Relaxed structures: Li2MgCdBi2

In Li2MgCdBi2, every Bi atom was replaced by P, As or Sb. Each began in the structure of Li2MgCdBi2, and the atoms and the lattice relaxed within its symmetry.

Li2MgCdBi2 (P-4m2), relaxed in PBEsol+D3(BJ) (GPAW):
{"group": "P-4m2", "cell": {"a": 4.716, "c": 6.633}, "sites": [["Bi", "2g", 0, 0.5, 0.2457], ["Cd", "1d", 0, 0, 0.5], ["Li", "1a", 0, 0, 0], ["Li", "1c", 0.5, 0.5, 0.5], ["Mg", "1b", 0.5, 0.5, 0]]}

Li2MgCdBi2 (P-4m2), relaxed in HSE06 (VASP):
{"group": "P-4m2", "cell": {"a": 4.814, "c": 6.795}, "sites": [["Bi", "2g", 0, 0.5, 0.2444], ["Cd", "1d", 0, 0, 0.5], ["Li", "1a", 0, 0, 0], ["Li", "1c", 0.5, 0.5, 0.5], ["Mg", "1b", 0.5, 0.5, 0]]}

Li2MgCdP2 (P-4m2), relaxed in PBEsol (VASP):
{"group": "P-4m2", "cell": {"a": 4.249, "c": 5.995}, "sites": [["Cd", "1d", 0, 0, 0.5], ["Li", "1a", 0, 0, 0], ["Li", "1c", 0.5, 0.5, 0.5], ["Mg", "1b", 0.5, 0.5, 0], ["P", "2g", 0, 0.5, 0.2432]]}

Li2MgCdP2 (P-4m2), relaxed in PBEsol+D3(BJ) (GPAW):
{"group": "P-4m2", "cell": {"a": 4.193, "c": 5.912}, "sites": [["Cd", "1d", 0, 0, 0.5], ["Li", "1a", 0, 0, 0], ["Li", "1c", 0.5, 0.5, 0.5], ["Mg", "1b", 0.5, 0.5, 0], ["P", "2g", 0, 0.5, 0.2435]]}

Li2MgCdP2 (P-4m2), relaxed in HSE06 (VASP):
{"group": "P-4m2", "cell": {"a": 4.268, "c": 6.028}, "sites": [["Cd", "1d", 0, 0, 0.5], ["Li", "1a", 0, 0, 0], ["Li", "1c", 0.5, 0.5, 0.5], ["Mg", "1b", 0.5, 0.5, 0], ["P", "2g", 0, 0.5, 0.2417]]}

Li2MgCdAs2 (P-4m2), relaxed in PBEsol (VASP):
{"group": "P-4m2", "cell": {"a": 4.385, "c": 6.181}, "sites": [["As", "2g", 0, 0.5, 0.2429], ["Cd", "1d", 0, 0, 0.5], ["Li", "1a", 0, 0, 0], ["Li", "1c", 0.5, 0.5, 0.5], ["Mg", "1b", 0.5, 0.5, 0]]}

Li2MgCdAs2 (P-4m2), relaxed in PBEsol+D3(BJ) (GPAW):
{"group": "P-4m2", "cell": {"a": 4.32, "c": 6.086}, "sites": [["As", "2g", 0, 0.5, 0.243], ["Cd", "1d", 0, 0, 0.5], ["Li", "1a", 0, 0, 0], ["Li", "1c", 0.5, 0.5, 0.5], ["Mg", "1b", 0.5, 0.5, 0]]}

Li2MgCdSb2 (P-4m2), relaxed in PBEsol (VASP):
{"group": "P-4m2", "cell": {"a": 4.683, "c": 6.601}, "sites": [["Cd", "1d", 0, 0, 0.5], ["Li", "1a", 0, 0, 0], ["Li", "1c", 0.5, 0.5, 0.5], ["Mg", "1b", 0.5, 0.5, 0], ["Sb", "2g", 0, 0.5, 0.247]]}

Li2MgCdSb2 (P-4m2), relaxed in PBEsol+D3(BJ) (GPAW):
{"group": "P-4m2", "cell": {"a": 4.601, "c": 6.481}, "sites": [["Cd", "1d", 0, 0, 0.5], ["Li", "1a", 0, 0, 0], ["Li", "1c", 0.5, 0.5, 0.5], ["Mg", "1b", 0.5, 0.5, 0], ["Sb", "2g", 0, 0.5, 0.2466]]}

Li2MgCdSb2 (P-4m2), relaxed in HSE06 (VASP):
{"group": "P-4m2", "cell": {"a": 4.705, "c": 6.652}, "sites": [["Cd", "1d", 0, 0, 0.5], ["Li", "1a", 0, 0, 0], ["Li", "1c", 0.5, 0.5, 0.5], ["Mg", "1b", 0.5, 0.5, 0], ["Sb", "2g", 0, 0.5, 0.2455]]}

Li2MgCdSb2 (P-4m2), held on the lattice of Li2MgCdBi2, relaxed in PBEsol (VASP):
{"group": "P-4m2", "cell": {"a": 4.799, "c": 6.756}, "sites": [["Cd", "1d", 0, 0, 0.5], ["Li", "1a", 0, 0, 0], ["Li", "1c", 0.5, 0.5, 0.5], ["Mg", "1b", 0.5, 0.5, 0], ["Sb", "2g", 0, 0.5, 0.2478]]}

Li2MgCdSb2 (P-4m2), held on the lattice of Li2MgCdBi2, relaxed in PBEsol+D3(BJ) (GPAW):
{"group": "P-4m2", "cell": {"a": 4.716, "c": 6.633}, "sites": [["Cd", "1d", 0, 0, 0.5], ["Li", "1a", 0, 0, 0], ["Li", "1c", 0.5, 0.5, 0.5], ["Mg", "1b", 0.5, 0.5, 0], ["Sb", "2g", 0, 0.5, 0.2476]]}

Li2MgCdSb2 (P-4m2), held on the lattice of Li2MgCdBi2, relaxed in r2SCAN (GPAW):
{"group": "P-4m2", "cell": {"a": 4.828, "c": 6.803}, "sites": [["Cd", "1d", 0, 0, 0.5], ["Li", "1a", 0, 0, 0], ["Li", "1c", 0.5, 0.5, 0.5], ["Mg", "1b", 0.5, 0.5, 0], ["Sb", "2g", 0, 0.5, 0.2464]]}

Li2MgCdSb2 (P-4m2), held on the lattice of Li2MgCdBi2, relaxed in HSE06 (VASP):
{"group": "P-4m2", "cell": {"a": 4.813, "c": 6.794}, "sites": [["Cd", "1d", 0, 0, 0.5], ["Li", "1a", 0, 0, 0], ["Li", "1c", 0.5, 0.5, 0.5], ["Mg", "1b", 0.5, 0.5, 0], ["Sb", "2g", 0, 0.5, 0.2461]]}
